Relaxed surfaces of Zn2VO4 (P4122)

Miller indices refer to the conventional cell with roughly a = 5.9 Å, c = 8.3 Å. A slab's termination, or an adsorbate's site, needn't be the most stable one. Unless it was free, the lattice is the bulk crystal's, which may come from another functional.

A (001) slab (32 O, 8 V and 16 Zn atoms, net moment 8 μB), relaxed in RPBE with the first 26 atoms held:
56
Lattice="8.6811 0 0 0 8.6811 0 0 0 22.9352" pbc="T T F"
O 7.72 3.289 10.234
O 3.379 7.63 10.234
Zn 7.622 1.059 10.421
V 1.119 3.222 10.421
O 3.038 3.323 10.373
Zn 3.282 5.4 10.421
V 5.459 7.562 10.421
O 7.379 7.663 10.373
O 1.018 1.302 10.468
O 5.358 5.643 10.468
O 5.392 0.961 10.608
O 1.051 5.302 10.608
Zn 2.175 0 11.468
Zn 6.516 4.341 11.468
O 1.051 3.379 12.327
O 5.392 7.72 12.327
V 5.459 1.119 12.515
O 5.358 3.038 12.467
Zn 3.282 3.282 12.515
V 1.119 5.459 12.515
O 1.018 7.379 12.467
Zn 7.622 7.622 12.515
O 7.379 1.018 12.562
O 3.038 5.358 12.562
O 3.379 1.051 12.702
O 7.72 5.392 12.702
O 7.977 1.576 7.789
Zn 6.167 0.917 7.9
O 3.731 6.001 7.933
O 7.421 5.146 8.035
O 3.147 0.816 8.058
O 5.679 2.965 8.234
Zn 1.13 0.908 8.27
Zn 5.385 5.035 8.309
O 1.364 7.544 8.318
V 7.745 3.442 8.408
V 3.239 7.636 8.423
O 5.345 8.003 8.529
O 0.919 3.459 8.609
Zn 4.153 2.102 9.293
Zn 8.676 6.485 9.284
Zn 8.494 2.239 13.643
Zn 4.336 6.536 13.652
O 5.26 0.881 14.326
O 1.004 5.019 14.407
V 3.404 0.898 14.528
V 7.579 5.386 14.513
O 5.705 5.478 14.617
Zn 1.045 7.987 14.626
O 1.339 1.375 14.701
Zn 5.47 3.433 14.665
O 7.488 3.525 14.877
O 3.08 7.875 14.9
Zn 1.827 3.423 15.035
O 8.071 7.02 15.002
O 3.637 2.765 15.146

A (001) slab (32 O, 8 V and 16 Zn atoms, net moment 8 μB), relaxed in RPBE with the first 29 atoms held:
56
Lattice="8.6811 0 0 0 8.6811 0 0 0 22.9352" pbc="T T F"
O 7.977 1.576 6.539
Zn 6.167 0.917 6.65
O 3.731 6.001 6.683
O 3.147 0.816 6.808
O 7.421 5.146 6.785
Zn 1.13 0.908 7.02
O 5.679 2.965 6.984
Zn 5.385 5.035 7.059
O 1.364 7.544 7.068
V 7.745 3.442 7.158
V 3.239 7.636 7.173
O 5.345 8.003 7.279
O 0.919 3.459 7.359
Zn 4.153 2.102 8.043
Zn 8.676 6.485 8.034
O 7.72 3.289 8.984
O 3.379 7.63 8.984
O 3.038 3.323 9.123
O 7.379 7.663 9.123
Zn 7.622 1.059 9.171
O 1.018 1.302 9.218
V 1.119 3.222 9.171
Zn 3.282 5.4 9.171
O 5.358 5.643 9.218
V 5.459 7.562 9.171
O 5.392 0.961 9.358
O 1.051 5.302 9.358
Zn 2.175 0 10.218
Zn 6.516 4.341 10.218
Zn 3.454 3.319 11.104
O 1.012 3.379 11.069
Zn 7.741 7.631 11.134
O 5.383 7.722 11.068
O 7.444 0.968 11.324
V 5.507 1.091 11.32
O 5.451 3.077 11.338
O 3.367 1.205 11.375
O 3.127 5.313 11.356
V 1.136 5.404 11.372
O 7.697 5.552 11.401
O 1.089 7.429 11.405
Zn 8.521 2.251 12.378
Zn 4.368 6.549 12.403
O 5.288 0.849 13.075
V 3.4 0.937 13.209
O 1.033 4.963 13.188
V 7.591 5.406 13.242
O 5.742 5.51 13.399
Zn 1.047 8.002 13.412
O 1.361 1.389 13.462
Zn 5.477 3.461 13.451
O 7.503 3.555 13.595
O 3.121 7.927 13.62
Zn 1.897 3.389 13.816
O 8.137 6.93 13.89
O 3.691 2.715 13.976

A (001) slab with H added as an adsorbate (1 H, 32 O, 8 V and 16 Zn atoms, net moment 9 μB), relaxed in RPBE with the first 29 atoms held:
57
Lattice="8.6811 0 0 0 8.6811 0 0 0 22.9352" pbc="T T F"
O 7.977 1.576 6.539
Zn 6.167 0.917 6.65
O 3.731 6.001 6.683
O 3.147 0.816 6.808
O 7.421 5.146 6.785
Zn 1.13 0.908 7.02
O 5.679 2.965 6.984
Zn 5.385 5.035 7.059
O 1.364 7.544 7.068
V 7.745 3.442 7.158
V 3.239 7.636 7.173
O 5.345 8.003 7.279
O 0.919 3.459 7.359
Zn 4.153 2.102 8.043
Zn 8.676 6.485 8.034
O 7.72 3.289 8.984
O 3.379 7.63 8.984
O 3.038 3.323 9.123
O 7.379 7.663 9.123
Zn 7.622 1.059 9.171
O 1.018 1.302 9.218
V 1.119 3.222 9.171
Zn 3.282 5.4 9.171
O 5.358 5.643 9.218
V 5.459 7.562 9.171
O 5.392 0.961 9.358
O 1.051 5.302 9.358
Zn 2.175 0 10.218
Zn 6.516 4.341 10.218
Zn 3.498 3.318 11.089
O 0.985 3.372 11.064
Zn 7.757 7.619 11.137
O 5.335 7.721 11.089
O 7.443 0.924 11.317
O 3.12 5.296 11.335
V 1.141 5.396 11.286
V 5.457 1.03 11.363
O 3.368 1.214 11.367
O 5.466 3.095 11.374
O 1.11 7.408 11.414
O 7.715 5.563 11.453
Zn 8.515 2.182 12.375
Zn 4.218 6.616 12.388
V 3.457 0.987 13.204
O 5.371 0.955 13.175
O 1.073 4.934 13.199
V 7.868 5.342 13.309
O 1.348 1.371 13.49
Zn 5.527 3.324 13.464
O 5.596 5.554 13.532
Zn 1.089 7.974 13.458
O 3.132 7.915 13.587
O 7.498 3.552 13.662
Zn 1.888 3.322 13.822
O 3.697 2.727 14.041
O 8.186 6.867 14.07
H 5.484 5.908 14.431

A (001) slab with H added as an adsorbate (1 H, 32 O, 8 V and 16 Zn atoms, net moment 9 μB), relaxed in RPBE with the first 29 atoms held:
57
Lattice="8.6811 0 0 0 8.6811 0 0 0 22.9352" pbc="T T F"
O 7.977 1.576 6.539
Zn 6.167 0.917 6.65
O 3.731 6.001 6.683
O 3.147 0.816 6.808
O 7.421 5.146 6.785
Zn 1.13 0.908 7.02
O 5.679 2.965 6.984
Zn 5.385 5.035 7.059
O 1.364 7.544 7.068
V 7.745 3.442 7.158
V 3.239 7.636 7.173
O 5.345 8.003 7.279
O 0.919 3.459 7.359
Zn 4.153 2.102 8.043
Zn 8.676 6.485 8.034
O 7.72 3.289 8.984
O 3.379 7.63 8.984
O 3.038 3.323 9.123
O 7.379 7.663 9.123
Zn 7.622 1.059 9.171
O 1.018 1.302 9.218
V 1.119 3.222 9.171
Zn 3.282 5.4 9.171
O 5.358 5.643 9.218
V 5.459 7.562 9.171
O 5.392 0.961 9.358
O 1.051 5.302 9.358
Zn 2.175 0 10.218
Zn 6.516 4.341 10.218
Zn 3.492 3.339 11.105
O 0.992 3.397 11.08
O 5.346 7.742 11.09
Zn 7.802 7.672 11.145
O 7.452 0.964 11.324
V 5.455 1.053 11.285
O 3.13 5.305 11.321
V 1.12 5.392 11.306
O 3.343 1.237 11.388
O 5.472 3.047 11.364
O 7.682 5.557 11.39
O 1.112 7.389 11.366
Zn 8.561 2.202 12.387
Zn 4.27 6.595 12.407
V 3.259 1.064 13.217
O 1.109 5.142 13.239
V 7.5 5.423 13.223
O 5.355 0.849 13.291
O 5.702 5.547 13.379
O 1.448 1.618 13.502
Zn 5.534 3.432 13.45
Zn 1.273 7.301 13.513
O 7.544 3.604 13.585
O 3.106 7.897 13.574
H 5.827 0.114 13.717
Zn 1.969 3.554 13.818
O 8.053 6.959 13.882
O 3.757 2.809 13.957

A (001) slab (32 O, 8 V and 16 Zn atoms, net moment 8 μB), relaxed in RPBE with the first 29 atoms held:
56
Lattice="8.6811 0 0 0 8.6811 0 0 0 22.9352" pbc="T T F"
O 7.977 1.576 6.539
Zn 6.167 0.917 6.65
O 3.731 6.001 6.683
O 3.147 0.816 6.808
O 7.421 5.146 6.785
Zn 1.13 0.908 7.02
O 5.679 2.965 6.984
Zn 5.385 5.035 7.059
O 1.364 7.544 7.068
V 7.745 3.442 7.158
V 3.239 7.636 7.173
O 5.345 8.003 7.279
O 0.919 3.459 7.359
Zn 4.153 2.102 8.043
Zn 8.676 6.485 8.034
O 7.72 3.289 8.984
O 3.379 7.63 8.984
O 3.038 3.323 9.123
O 7.379 7.663 9.123
Zn 7.622 1.059 9.171
O 1.018 1.302 9.218
V 1.119 3.222 9.171
Zn 3.282 5.4 9.171
O 5.358 5.643 9.218
V 5.459 7.562 9.171
O 5.392 0.961 9.358
O 1.051 5.302 9.358
Zn 2.175 0 10.218
Zn 6.516 4.341 10.218
Zn 3.456 3.335 11.103
O 1.013 3.378 11.07
Zn 7.747 7.64 11.137
O 5.359 7.73 11.074
O 7.434 0.959 11.309
V 5.462 1.074 11.331
O 5.443 3.071 11.335
O 3.37 1.207 11.36
O 3.125 5.32 11.351
V 1.136 5.406 11.374
O 7.7 5.558 11.399
O 1.096 7.43 11.404
Zn 8.509 2.225 12.366
Zn 4.368 6.539 12.416
O 5.345 0.894 13.136
V 3.467 0.955 13.19
O 1.045 4.963 13.184
V 7.604 5.406 13.24
Zn 5.494 3.457 13.44
O 5.75 5.505 13.4
Zn 1.06 8.019 13.408
O 1.369 1.381 13.463
O 7.521 3.554 13.588
O 3.149 7.946 13.577
Zn 1.863 3.356 13.803
O 8.154 6.929 13.885
O 3.685 2.722 13.955
